Relaxed structures from a DFT study of La on Ge's site in GeSi3 (P-4m2)

They can include metastable forms and reference structures, such as a clean host or a free molecule. Learned potentials proposed many of the starting structures, and made any amorphous part.

A periodic cell (Ge23LaSi72, atomic moments summing to 0.5 μB), relaxed in r2SCAN:
96
Lattice="7.7711 0 -10.9852 3.8855 11.6566 -5.4926 7.7711 3.8855 10.9852" pbc="T T T"
Si 9.716 11.647 -12.376
Si 13.567 11.622 -12.399
Si 9.68 7.748 -12.33
Ge 11.652 7.762 -10.977
Ge 11.65 11.653 -10.967
La 7.384 0.367 -10.113
Si 7.754 5.772 -9.6
Si 11.651 5.822 -9.58
Si 7.726 9.729 -9.553
Si 11.64 9.706 -9.574
Si 15.521 13.576 -9.61
Si 7.774 3.029 -8.862
Si 9.7 5.813 -8.258
Si 9.685 9.714 -8.251
Si 9.769 1.931 -8.214
Si 13.589 9.704 -8.24
Si 13.602 13.586 -8.237
Si 9.703 3.887 -6.888
Si 5.841 7.778 -6.935
Si 9.689 7.767 -6.925
Si 13.587 7.761 -6.901
Si 9.688 11.641 -6.885
Si 13.587 11.648 -6.892
Si 5.764 3.958 -6.789
Si 5.625 11.659 -6.753
Ge 7.763 3.882 -5.469
Ge 11.648 3.885 -5.481
Ge 7.761 7.758 -5.502
Ge 11.626 7.775 -5.529
Ge 7.707 11.639 -5.535
Ge 11.637 11.65 -5.502
Ge 15.536 11.64 -5.499
Si 3.851 1.903 -4.059
Si 7.759 1.945 -4.067
Si 3.853 5.799 -4.061
Si 7.766 5.831 -4.076
Si 11.63 5.852 -4.122
Si 7.773 9.712 -4.11
Si 11.642 9.708 -4.104
Si 15.534 9.702 -4.093
Si 11.652 13.594 -4.097
Si 15.546 13.6 -4.114
Si 3.903 9.281 -3.923
Si 13.562 5.817 -2.812
Si 9.705 9.699 -2.755
Si 13.585 9.703 -2.763
Si 9.707 13.589 -2.755
Si 13.601 13.588 -2.762
Si 5.808 1.916 -2.74
Si 5.814 5.811 -2.749
Si 9.714 5.825 -2.747
Si 5.858 9.65 -2.726
Si 17.463 9.719 -2.735
Si 17.457 13.541 -2.722
Si 13.645 3.87 -1.535
Si 1.963 3.852 -1.447
Si 5.817 3.871 -1.406
Si 9.719 3.883 -1.402
Si 5.835 7.728 -1.37
Si 13.553 7.744 -1.449
Si 9.704 7.764 -1.399
Si 9.709 11.646 -1.417
Si 13.602 11.65 -1.413
Ge 11.711 3.875 -0.059
Ge 15.53 7.765 -0.12
Ge 3.875 3.878 -0.004
Ge 7.769 3.873 -0.011
Ge 7.775 7.741 0.019
Ge 11.649 7.774 -0.001
Ge 7.756 11.634 -0.032
Ge 11.654 11.652 -0.018
Ge 15.504 11.666 0.044
Ge 15.52 15.525 0.002
Si 3.895 1.919 1.376
Si 7.772 5.804 1.413
Si 11.66 5.822 1.385
Si 7.753 9.7 1.393
Si 11.648 9.722 1.4
Si 11.656 13.585 1.4
Si 5.823 5.808 2.748
Si 9.718 5.804 2.748
Si 9.695 9.694 2.729
Si 13.587 9.704 2.741
Si 9.688 13.565 2.694
Si 13.564 13.662 2.791
Si 13.5 5.922 2.879
Si 5.818 3.872 4.094
Si 9.706 3.868 4.086
Si 9.703 7.761 4.086
Si 9.683 11.641 4.058
Ge 11.648 11.516 5.399
Ge 7.763 3.872 5.491
Ge 7.76 7.758 5.481
Ge 11.588 7.741 5.566
Si 7.77 5.824 6.888
Si 9.689 5.746 8.267

A periodic cell (Ge11LaSi36, charge +1, atomic moments summing to 0.9 μB), relaxed in r2SCAN:
48
Lattice="-3.8855 -7.7711 -5.4926 3.8855 -7.7711 5.4926 -7.7711 3.8855 5.4926" pbc="T T T"
Si -2.001 -5.768 -2.764
Si -1.921 -9.716 -2.655
Si -5.864 -5.784 -2.748
Si -1.973 -11.687 -1.375
Si -5.853 -7.706 -1.4
Si -1.952 -7.699 -1.427
Si -5.828 -3.847 -1.418
Si -2.004 -3.835 -1.416
Ge -0.051 -3.919 -0.057
Ge -0.039 -11.678 0.02
Ge -0.034 -7.774 0.007
Ge -3.886 -7.691 -0.046
Ge -3.908 -3.843 0.01
La -10.908 -4.499 0.052
Ge -7.71 -3.84 0.05
Si -3.893 -9.618 1.34
Si -0.067 -13.606 1.39
Si -0.037 -9.717 1.388
Si -7.805 -5.829 1.405
Si -3.918 -5.784 1.393
Si -0.027 -5.826 1.411
Si -7.828 -1.863 1.4
Si -3.934 -1.879 1.361
Si -0.089 -2.679 1.974
Si -1.977 -9.673 2.727
Si -5.846 -9.591 2.655
Si -1.981 -5.792 2.747
Si -5.867 -1.924 2.726
Si 1.871 -9.667 2.758
Si -5.857 -5.792 2.754
Si 1.904 -5.848 2.771
Si -2.094 -1.903 2.818
Si -5.017 -11.617 3.444
Si 2.054 -7.754 4.145
Si -5.875 -7.735 4.103
Si -1.942 -7.735 4.076
Si -5.874 -3.852 4.092
Si -2.028 -3.868 4.121
Si -5.839 0.012 4.091
Ge 0.042 -7.732 5.43
Ge -3.903 -7.737 5.455
Ge -3.953 -3.882 5.521
Ge -0.056 -3.834 5.494
Ge -3.904 0.008 5.501
Si -3.981 -5.823 6.892
Si -0.025 -5.792 6.88
Si -3.953 -1.935 6.896
Si -1.994 -5.886 8.156

A periodic cell (Ge23LaSi72, charge +1), relaxed in r2SCAN:
96
Lattice="7.7711 0 -10.9852 3.8855 11.6566 -5.4926 7.7711 3.8855 10.9852" pbc="T T T"
Si 9.7 7.756 -12.368
Si 9.712 11.718 -12.377
Si 13.584 11.683 -12.392
Ge 11.658 7.765 -10.978
Ge 11.652 11.656 -10.979
Ge 7.75 3.838 -10.947
Si 7.765 1.827 -9.643
Si 7.768 5.796 -9.568
Si 11.658 5.825 -9.572
Si 7.822 9.674 -9.637
Si 11.667 9.711 -9.584
Si 15.545 13.589 -9.592
Si 5.858 1.968 -8.277
Si 9.664 1.965 -8.253
Si 9.713 5.817 -8.233
Si 9.725 9.702 -8.244
Si 13.609 9.72 -8.245
Si 6.492 11.751 -7.451
Si 5.849 3.891 -6.916
Si 9.734 3.882 -6.885
Si 5.855 7.781 -6.88
Si 9.731 7.764 -6.903
Si 13.596 7.779 -6.909
Si 9.792 11.651 -6.914
Si 13.625 11.664 -6.909
Ge 7.781 3.885 -5.502
Ge 11.665 3.889 -5.478
Ge 7.798 7.749 -5.491
Ge 11.663 7.765 -5.494
La 4.601 10.944 -5.524
Ge 7.869 11.678 -5.483
Ge 11.709 11.656 -5.484
Ge 15.55 11.65 -5.487
Si 7.778 1.948 -4.093
Si 3.898 1.958 -4.108
Si 3.892 5.755 -4.072
Si 7.783 5.811 -4.084
Si 11.668 5.832 -4.084
Si 7.766 9.691 -4.103
Si 11.655 9.708 -4.098
Si 15.53 9.707 -4.091
Si 11.649 13.599 -4.089
Si 15.499 13.612 -4.121
Si 3.788 9.093 -3.574
Si 9.722 1.952 -2.752
Si 17.475 9.719 -2.751
Si 5.836 1.948 -2.749
Si 5.842 5.814 -2.745
Si 9.725 5.827 -2.746
Si 13.591 5.811 -2.728
Si 5.867 9.677 -2.663
Si 9.716 9.724 -2.74
Si 13.59 9.707 -2.741
Si 13.585 13.599 -2.745
Si 17.33 13.626 -2.651
Si 1.923 3.928 -1.362
Si 5.843 3.879 -1.395
Si 9.733 3.887 -1.399
Si 13.695 3.904 -1.357
Si 5.861 7.718 -1.352
Si 9.717 7.769 -1.406
Si 13.612 7.763 -1.405
Si 9.702 11.668 -1.407
Si 13.594 11.652 -1.409
Ge 3.892 3.896 -0.006
Ge 7.789 3.881 0.001
Ge 11.699 3.899 -0.027
Ge 7.807 7.75 0.035
Ge 11.666 7.769 -0.007
Ge 15.53 11.593 -0.001
Ge 7.76 11.651 -0.009
Ge 11.652 11.653 -0.006
Si 3.857 1.971 1.415
Si 7.784 5.806 1.42
Si 11.666 5.824 1.397
Si 7.778 9.715 1.4
Si 11.652 9.713 1.394
Si 11.626 13.608 1.386
Si 13.631 13.554 2.65
Si 5.817 1.946 2.738
Si 5.835 5.829 2.749
Si 9.73 5.825 2.747
Si 9.72 9.722 2.744
Si 13.589 9.721 2.739
Si 9.697 13.648 2.755
Si 5.821 3.885 4.088
Si 9.72 3.885 4.086
Si 9.716 7.773 4.078
Si 9.696 11.679 4.069
Ge 11.679 7.757 5.446
Ge 7.774 3.892 5.478
Ge 11.654 3.885 5.493
Ge 7.767 7.781 5.472
Ge 11.637 11.563 5.479
Si 7.724 5.84 6.865
Si 9.684 5.987 8.15

A periodic cell (Ge11LaSi36, atomic moments summing to 0.4 μB), relaxed in r2SCAN:
48
Lattice="-3.8855 -7.7711 -5.4926 3.8855 -7.7711 5.4926 -7.7711 3.8855 5.4926" pbc="T T T"
La -3.909 -7.755 -4.543
Si -5.905 -5.798 -2.707
Si -1.985 -11.706 -1.452
Si -5.816 -7.777 -1.414
Si -1.953 -7.762 -1.432
Si -5.846 -3.855 -1.395
Si -1.978 -3.831 -1.434
Ge -7.831 -3.868 -0.052
Ge -3.876 -7.779 -0.011
Ge -3.889 -3.894 -0.006
Si -0.004 -9.745 1.313
Si -7.761 -5.819 1.339
Si -0.001 -5.799 1.317
Si -7.768 -1.931 1.345
Si -3.89 -1.924 1.336
Si -3.883 -9.722 1.378
Si -3.88 -5.832 1.384
Si 0.008 -12.758 1.924
Si 0.012 -2.754 1.906
Si -5.824 -9.746 2.71
Si -1.929 -9.725 2.7
Si 1.91 -9.687 2.702
Si -5.832 -5.827 2.711
Si -1.927 -5.825 2.709
Si -5.823 -1.938 2.701
Si -9.632 -5.852 2.784
Si -2.019 -1.989 2.789
Si -9.634 -1.896 2.782
Si -5.806 -7.792 4.015
Si -1.93 -7.778 4.036
Si -5.821 -3.882 4.049
Si -5.801 0.025 4.004
Si -5.95 -11.65 4.083
Si 2.07 -7.778 4.06
Si -1.977 -3.927 4.11
Ge -7.779 -7.79 5.347
Ge -3.883 -7.763 5.441
Ge 0.052 -7.771 5.389
Ge -7.769 0.019 5.351
Ge -7.759 -3.884 5.454
Ge -3.914 -3.912 5.507
Ge -0.007 -3.886 5.477
Ge -3.905 -0.014 5.463
Si -0.012 -5.849 6.83
Si -3.903 -5.859 6.882
Si -3.896 -1.949 6.872
Si -1.933 -5.79 8.203
Si -5.854 -1.982 8.195

A periodic cell (Ge11LaSi36, charge +1), relaxed in HSE06:
48
Lattice="-3.8855 -7.7711 -5.4926 3.8855 -7.7711 5.4926 -7.7711 3.8855 5.4926" pbc="T T T"
Si -5.827 -5.801 -2.768
Si -2.008 -5.745 -2.747
Si -1.915 -9.7 -2.649
Si -1.953 -11.681 -1.363
Si -5.848 -7.71 -1.395
Si -1.958 -7.686 -1.42
Si -5.815 -3.861 -1.434
Si -1.994 -3.826 -1.393
Ge -0.03 -7.789 -0.004
Ge -3.887 -7.728 -0.034
La -10.912 -4.6 -0.019
Ge -3.907 -3.872 0.024
Ge -0.046 -3.936 -0.001
Ge -7.714 -3.822 0.025
Ge -0.029 -11.712 0.054
Si -0.026 -13.706 1.368
Si -3.898 -9.659 1.372
Si -0.037 -9.733 1.384
Si -0.031 -5.87 1.42
Si -7.816 -5.814 1.382
Si -3.932 -5.817 1.396
Si -7.841 -1.861 1.403
Si -3.952 -1.907 1.362
Si -0.107 -2.573 1.964
Si -1.97 -9.672 2.743
Si -5.875 -9.522 2.654
Si -1.991 -5.792 2.74
Si -5.885 -1.879 2.734
Si 1.879 -9.653 2.76
Si -5.874 -5.764 2.752
Si 1.899 -5.825 2.762
Si -2.129 -1.919 2.852
Si -5.133 -11.537 3.49
Si -5.88 -7.691 4.118
Si -1.943 -7.735 4.07
Si 2.052 -7.738 4.113
Si -2.022 -3.889 4.141
Si -5.867 -3.82 4.083
Si -5.845 0.065 4.098
Ge 0.045 -7.774 5.414
Ge -3.892 -7.729 5.465
Ge -3.956 -3.878 5.529
Ge -0.041 -3.866 5.502
Ge -3.906 0.023 5.488
Si 0.038 -5.858 6.827
Si -3.962 -5.82 6.897
Si -3.963 -1.915 6.877
Si -1.926 -5.842 8.115

A periodic cell (Ge11LaSi36, net moment 1 μB), relaxed in HSE06:
48
Lattice="-3.8855 -7.7711 -5.4926 3.8855 -7.7711 5.4926 -7.7711 3.8855 5.4926" pbc="T T T"
La -3.761 -7.765 -4.535
Si -5.907 -5.811 -2.733
Si -1.979 -11.714 -1.445
Si -5.819 -7.778 -1.422
Si -1.947 -7.756 -1.432
Si -5.848 -3.866 -1.415
Si -1.966 -3.819 -1.418
Ge -7.835 -3.868 -0.063
Ge -3.877 -7.775 -0.022
Ge -3.896 -3.899 -0.018
Si 0.012 -9.735 1.317
Si -7.765 -5.822 1.329
Si 0.014 -5.804 1.325
Si -7.772 -1.926 1.333
Si -3.896 -1.926 1.32
Si -3.88 -9.721 1.36
Si -3.881 -5.83 1.375
Si 0.009 -12.748 1.928
Si 0.017 -2.776 1.927
Si -5.82 -9.735 2.688
Si -1.927 -9.731 2.683
Si 1.922 -9.672 2.719
Si -5.834 -5.823 2.701
Si -1.926 -5.827 2.697
Si -5.825 -1.941 2.689
Si -9.621 -5.859 2.795
Si -2.024 -1.986 2.775
Si -9.623 -1.878 2.793
Si -5.937 -11.648 4.038
Si -5.807 -7.788 4.005
Si -1.937 -7.784 4.025
Si -5.819 -3.88 4.039
Si -5.8 0.024 3.992
Si 2.098 -7.781 4.117
Si -1.985 -3.927 4.1
Ge -7.77 -7.778 5.351
Ge -3.887 -7.759 5.433
Ge 0.043 -7.778 5.372
Ge -7.752 0.017 5.361
Ge -7.751 -3.879 5.452
Ge -3.917 -3.911 5.502
Ge -0.014 -3.885 5.463
Ge -3.908 -0.017 5.455
Si -0.014 -5.857 6.805
Si -3.906 -5.858 6.877
Si -3.9 -1.95 6.868
Si -1.927 -5.796 8.179
Si -5.842 -1.999 8.214

A periodic cell (Ge11LaSi36, charge -1), relaxed in HSE06:
48
Lattice="-3.8855 -7.7711 -5.4926 3.8855 -7.7711 5.4926 -7.7711 3.8855 5.4926" pbc="T T T"
La -4.327 -7.182 -4.847
Si -5.884 -5.775 -2.634
Si -1.919 -11.796 -1.451
Si -1.908 -7.864 -1.467
Si -1.955 -3.916 -1.474
Si -5.776 -7.824 -1.446
Si -5.854 -3.845 -1.33
Ge -3.828 -7.803 -0.037
Ge -7.855 -3.905 -0.029
Ge -3.852 -3.906 -0.002
Si 0.006 -9.804 1.265
Si 0.008 -5.85 1.274
Si -3.845 -9.743 1.359
Si -7.734 -5.866 1.351
Si -3.84 -5.86 1.369
Si 0.142 -2.108 1.385
Si -7.744 -1.973 1.35
Si -3.802 -1.944 1.353
Si 0.05 -12.456 2.2
Si -5.782 -9.799 2.705
Si -1.891 -9.759 2.699
Si -5.79 -5.862 2.691
Si -1.886 -5.849 2.697
Si -9.642 -2.007 2.736
Si -5.773 -1.962 2.672
Si -1.842 -2.011 2.694
Si -9.639 -5.965 2.751
Si 2.01 -7.88 3.817
Si -5.762 -7.828 3.991
Si -1.872 -7.802 4.027
Si -5.787 -3.91 4.016
Si -5.808 -0.032 4.025
Si -5.998 -11.67 4.138
Si -1.908 -3.923 4.06
Ge -7.721 -7.871 5.365
Ge -3.831 -7.816 5.421
Ge 0.113 -7.801 5.382
Ge -7.735 -3.923 5.419
Ge -3.858 -3.931 5.447
Ge -7.765 -0.033 5.405
Ge -3.868 -0.039 5.438
Ge 0.044 -3.922 5.465
Si -3.845 -5.883 6.829
Si -3.843 -1.982 6.837
Si 0.02 -5.865 6.86
Si -5.844 -5.936 8.079
Si -5.843 -2.01 8.107
Si -1.932 -5.821 8.245

A periodic cell (Ge11LaSi36, charge +1), relaxed in DD-RSH-CAM:
48
Lattice="-3.8855 -7.7711 -5.4926 3.8855 -7.7711 5.4926 -7.7711 3.8855 5.4926" pbc="T T T"
Si -5.827 -5.802 -2.77
Si -2.013 -5.744 -2.753
Si -1.916 -9.698 -2.651
Si -1.955 -11.68 -1.367
Si -5.847 -7.708 -1.399
Si -1.955 -7.683 -1.429
Si -5.817 -3.862 -1.441
Si -1.998 -3.826 -1.401
Ge -0.029 -7.79 -0.003
Ge -3.884 -7.728 -0.035
La -10.896 -4.612 -0.019
Ge -3.91 -3.874 0.024
Ge -0.049 -3.935 -0.004
Ge -7.715 -3.821 0.028
Ge -0.031 -11.717 0.056
Si -0.03 -13.72 1.363
Si -3.899 -9.657 1.377
Si -0.034 -9.734 1.39
Si -0.031 -5.869 1.424
Si -7.816 -5.814 1.387
Si -3.931 -5.819 1.402
Si -7.844 -1.859 1.408
Si -3.954 -1.907 1.364
Si -0.112 -2.576 1.971
Si -1.969 -9.672 2.742
Si -5.878 -9.519 2.654
Si -1.99 -5.791 2.74
Si -5.885 -1.878 2.734
Si 1.88 -9.646 2.767
Si -5.874 -5.764 2.753
Si 1.899 -5.825 2.767
Si -2.134 -1.916 2.853
Si -5.127 -11.534 3.481
Si -5.881 -7.69 4.116
Si -1.94 -7.735 4.064
Si 2.07 -7.733 4.12
Si -2.025 -3.889 4.137
Si -5.866 -3.819 4.076
Si -5.847 0.066 4.092
Ge 0.052 -7.774 5.412
Ge -3.89 -7.728 5.464
Ge -3.958 -3.879 5.532
Ge -0.043 -3.865 5.504
Ge -3.907 0.023 5.488
Si 0.038 -5.858 6.83
Si -3.964 -5.821 6.905
Si -3.967 -1.915 6.883
Si -1.928 -5.841 8.116

A periodic cell (Ge11LaSi36, net moment 1 μB), relaxed in DD-RSH-CAM:
48
Lattice="-3.8855 -7.7711 -5.4926 3.8855 -7.7711 5.4926 -7.7711 3.8855 5.4926" pbc="T T T"
La -3.758 -7.765 -4.514
Si -5.909 -5.815 -2.736
Si -1.982 -11.715 -1.452
Si -5.817 -7.779 -1.427
Si -1.947 -7.755 -1.438
Si -5.851 -3.869 -1.421
Si -1.968 -3.816 -1.424
Ge -7.844 -3.87 -0.068
Ge -3.875 -7.777 -0.02
Ge -3.898 -3.9 -0.019
Si 0.014 -9.738 1.319
Si -7.765 -5.821 1.333
Si 0.016 -5.801 1.327
Si -7.772 -1.927 1.334
Si -3.898 -1.925 1.321
Si -3.88 -9.721 1.368
Si -3.881 -5.831 1.381
Si 0.008 -12.742 1.933
Si 0.017 -2.781 1.932
Si -5.823 -9.736 2.69
Si -1.923 -9.733 2.683
Si 1.923 -9.667 2.723
Si 1.928 -5.89 2.727
Si -5.835 -5.822 2.701
Si -1.923 -5.827 2.697
Si -5.826 -1.941 2.687
Si -9.621 -5.858 2.794
Si -2.025 -1.983 2.771
Si -9.623 -1.878 2.79
Si -5.955 -11.647 4.038
Si -5.805 -7.788 3.998
Si -1.933 -7.784 4.02
Si -5.818 -3.879 4.033
Si -5.796 0.024 3.984
Si 2.12 -7.782 4.124
Si -1.986 -3.926 4.093
Ge -7.77 -7.783 5.345
Ge -3.885 -7.758 5.432
Ge 0.053 -7.777 5.367
Ge -7.751 0.023 5.355
Ge -7.751 -3.879 5.452
Ge -3.918 -3.91 5.503
Ge -0.016 -3.884 5.464
Ge -3.907 -0.019 5.456
Si -0.017 -5.859 6.807
Si -3.907 -5.858 6.883
Si -3.903 -1.95 6.876
Si -1.928 -5.793 8.18

A periodic cell (Ge11LaSi36, charge -1), relaxed in DD-RSH-CAM:
48
Lattice="-3.8855 -7.7711 -5.4926 3.8855 -7.7711 5.4926 -7.7711 3.8855 5.4926" pbc="T T T"
La -4.341 -7.182 -4.826
Si -5.887 -5.773 -2.632
Si -1.92 -11.799 -1.454
Si -1.909 -7.863 -1.474
Si -5.774 -7.824 -1.454
Si -1.956 -3.915 -1.478
Si -5.857 -3.843 -1.33
Ge -3.828 -7.804 -0.036
Ge -7.866 -3.906 -0.031
Ge -3.851 -3.907 0.001
Si 0.005 -9.808 1.264
Si 0.007 -5.848 1.278
Si -3.846 -9.742 1.367
Si -7.735 -5.867 1.355
Si -3.84 -5.861 1.375
Si 0.149 -2.106 1.383
Si -7.745 -1.974 1.353
Si -3.799 -1.941 1.356
Si 0.048 -12.451 2.205
Si -5.783 -9.805 2.71
Si -1.888 -9.76 2.699
Si -5.79 -5.862 2.69
Si -1.885 -5.848 2.698
Si -9.645 -2.007 2.731
Si -5.772 -1.961 2.669
Si -1.837 -2.008 2.688
Si -9.637 -5.966 2.754
Si 2.025 -7.883 3.813
Si -5.759 -7.829 3.983
Si -1.867 -7.802 4.021
Si -5.786 -3.909 4.008
Si -5.805 -0.031 4.017
Si -6.02 -11.671 4.145
Si -1.908 -3.919 4.052
Ge -7.718 -7.881 5.362
Ge -3.828 -7.817 5.419
Ge 0.123 -7.8 5.379
Ge -7.735 -3.923 5.418
Ge -3.859 -3.931 5.447
Ge -7.764 -0.033 5.401
Ge -3.866 -0.04 5.437
Ge 0.042 -3.921 5.467
Si -3.843 -5.883 6.834
Si -3.842 -1.982 6.843
Si 0.018 -5.866 6.865
Si -5.845 -5.938 8.076
Si -5.843 -2.012 8.107
Si -1.933 -5.816 8.25

A periodic cell (Ge11LaSi36, charge -1), relaxed in HSE06:
48
Lattice="-3.8855 -7.7711 -5.4926 3.8855 -7.7711 5.4926 -7.7711 3.8855 5.4926" pbc="T T T"
Si -5.909 -5.896 -2.769
Si -2.013 -9.788 -2.749
Si -1.978 -11.728 -1.451
Si -1.969 -7.79 -1.468
Si -5.864 -7.847 -1.446
Si -5.865 -3.929 -1.448
Si -1.956 -3.811 -1.345
Ge -3.902 -7.779 -0.075
Ge -7.861 -3.916 -0.079
Ge -0.03 -7.796 -0.041
Ge -3.94 -3.915 0.007
Ge -0.003 -3.892 0.003
La -11.178 -3.334 0.673
Si -3.867 -9.721 1.291
Si -7.864 -5.863 1.347
Si -0.017 -5.855 1.343
Si -7.828 -1.953 1.324
Si -0.003 -9.765 1.356
Si -3.931 -5.869 1.374
Si -3.93 -1.95 1.361
Si -0.113 -2.098 1.485
Si -0.036 -12.462 2.203
Si -5.804 -9.735 2.594
Si -1.961 -9.76 2.692
Si -5.9 -5.858 2.69
Si -1.969 -5.878 2.703
Si 1.912 -5.911 2.722
Si -5.883 -1.974 2.689
Si 1.923 -9.686 2.758
Si -2.034 -2.058 2.78
Si -9.64 -1.846 2.843
Si -5.831 -11.707 3.815
Si -5.842 -7.835 3.991
Si -1.937 -7.821 4.039
Si -5.867 -3.918 4.034
Si -5.882 -0.027 4.026
Si 2.154 -7.788 4.137
Si -2.015 -3.98 4.098
Ge -7.785 -7.826 5.398
Ge -3.911 -7.793 5.419
Ge 0.076 -7.835 5.361
Ge -3.945 -0.035 5.434
Ge -3.948 -3.953 5.483
Ge -0.027 -3.932 5.45
Si -0.011 -5.919 6.778
Si -3.931 -1.973 6.837
Si -3.951 -5.895 6.86
Si -1.942 -5.912 8.107

A periodic cell (Ge11LaSi36, charge -1), relaxed in DD-RSH-CAM:
48
Lattice="-3.8855 -7.7711 -5.4926 3.8855 -7.7711 5.4926 -7.7711 3.8855 5.4926" pbc="T T T"
Si -2.019 -9.786 -2.752
Si -5.905 -5.902 -2.777
Si -1.979 -11.726 -1.457
Si -5.864 -7.849 -1.452
Si -1.97 -7.788 -1.476
Si -5.868 -3.934 -1.455
Si -1.959 -3.806 -1.342
Ge -3.901 -7.778 -0.078
Ge -7.869 -3.916 -0.085
Ge -0.032 -7.801 -0.04
Ge -3.947 -3.915 0.011
Ge -0.002 -3.893 0.005
La -11.154 -3.34 0.699
Si -3.865 -9.72 1.292
Si -7.869 -5.862 1.348
Si -0.014 -5.859 1.348
Si -7.829 -1.952 1.322
Si -0.001 -9.773 1.361
Si -3.933 -5.87 1.379
Si -3.934 -1.947 1.364
Si -0.126 -2.098 1.492
Si -0.032 -12.456 2.211
Si -5.803 -9.729 2.589
Si -1.96 -9.762 2.691
Si -5.904 -5.857 2.688
Si -1.968 -5.881 2.702
Si 1.917 -5.915 2.727
Si -5.887 -1.973 2.688
Si 1.924 -9.681 2.767
Si -2.045 -2.063 2.786
Si -9.632 -1.839 2.846
Si -5.848 -11.7 3.808
Si -5.839 -7.833 3.984
Si -1.928 -7.823 4.035
Si -5.869 -3.918 4.028
Si -5.884 -0.024 4.02
Si 2.183 -7.786 4.149
Si -2.02 -3.986 4.098
Ge -7.782 -7.841 5.394
Ge -3.906 -7.791 5.415
Ge 0.089 -7.833 5.357
Ge -0.028 -3.932 5.449
Ge -3.946 -0.033 5.431
Ge -3.953 -3.955 5.486
Si -0.012 -5.918 6.78
Si -3.932 -1.971 6.838
Si -3.956 -5.898 6.866
Si -1.944 -5.909 8.106

A periodic cell (Ge11LaSi36, charge -1), relaxed in r2SCAN:
48
Lattice="-3.8855 -7.7711 -5.4926 3.8855 -7.7711 5.4926 -7.7711 3.8855 5.4926" pbc="T T T"
La -3.418 -7.223 -4.829
Si -2.012 -9.782 -2.752
Si -5.91 -5.899 -2.767
Si -1.979 -11.723 -1.457
Si -1.971 -7.788 -1.467
Si -5.849 -3.926 -1.455
Si -5.864 -7.845 -1.444
Si -1.961 -3.81 -1.352
Ge -3.903 -7.781 -0.071
Ge -7.845 -3.914 -0.08
Ge -0.031 -7.801 -0.037
Ge -3.937 -3.913 0.015
Ge -0.007 -3.893 -0.002
Si -3.871 -9.724 1.295
Si -7.861 -5.861 1.347
Si -0.019 -5.855 1.341
Si -7.827 -1.952 1.326
Si -0.005 -9.774 1.359
Si -3.93 -5.87 1.378
Si -3.929 -1.948 1.365
Si -0.111 -2.104 1.485
Si -0.041 -12.466 2.204
Si -5.807 -9.737 2.599
Si -1.964 -9.754 2.693
Si -5.899 -5.86 2.691
Si -1.968 -5.876 2.705
Si 1.911 -5.908 2.718
Si -5.882 -1.975 2.692
Si 1.923 -9.684 2.756
Si -2.03 -2.053 2.78
Si -9.643 -1.847 2.841
Si -5.814 -11.708 3.818
Si -5.843 -7.836 3.993
Si -1.937 -7.818 4.039
Si -5.87 -3.921 4.033
Si -5.881 -0.027 4.025
Si 2.14 -7.786 4.128
Si -2.013 -3.976 4.095
Ge -7.788 -7.835 5.398
Ge -3.911 -7.792 5.419
Ge 0.072 -7.831 5.365
Ge -3.946 -0.035 5.436
Ge -3.947 -3.954 5.478
Ge -0.025 -3.933 5.451
Si -0.013 -5.916 6.783
Si -3.93 -1.976 6.836
Si -3.952 -5.894 6.86
Si -1.944 -5.909 8.111

A periodic cell (Ge11LaSi36, atomic moments summing to 0.4 μB), relaxed in r2SCAN:
48
Lattice="-3.8855 -7.7711 -5.4926 3.8855 -7.7711 5.4926 -7.7711 3.8855 5.4926" pbc="T T T"
Si -1.948 -9.719 -2.705
Si -5.75 -5.82 -2.707
Si -1.985 -5.821 -2.746
Si -1.93 -11.646 -1.376
Si -5.793 -7.763 -1.369
Si -1.921 -7.75 -1.404
Si -5.752 -3.891 -1.36
Si -1.934 -3.895 -1.377
Ge -3.872 -11.643 0.034
Ge -7.737 -7.751 0.03
Ge -3.84 -7.741 0.022
Ge 0.005 -7.75 0.008
Ge -0.004 -3.802 0.047
Ge -0.017 -11.726 0.052
Ge -7.64 -3.879 0.125
Ge -3.836 -3.878 0.063
Si 0.002 -13.739 1.344
Si -3.834 -9.686 1.415
Si -0.043 -9.724 1.367
Si -0.01 -5.812 1.409
Si -7.761 -5.846 1.471
Si -3.86 -5.828 1.45
Si -3.851 -1.955 1.478
Si -7.774 -1.92 1.476
Si -0.02 -1.88 1.504
Si 1.878 -9.804 2.685
Si -5.784 -9.661 2.755
Si -1.921 -9.712 2.81
Si -5.808 -5.839 2.795
Si -1.922 -5.828 2.809
Si -1.928 -1.967 2.838
Si -5.813 -1.927 2.796
Si 0.877 -7.757 3.343
Si -5.294 -11.651 3.852
Si -5.823 -3.881 4.11
Si -5.815 0.006 4.145
Si -5.834 -7.763 4.161
Si -1.91 -7.766 4.158
Si -1.95 -3.899 4.156
Ge -3.877 -7.781 5.54
Ge -3.893 -3.892 5.539
Ge 0.031 -7.778 5.599
Si -3.885 -5.825 6.93
Si 0.079 -5.8 6.933
Si -3.863 -1.939 6.911
Si -1.885 -5.874 8.226
Si -5.832 -1.853 8.198
La -4.195 -4.115 10.119
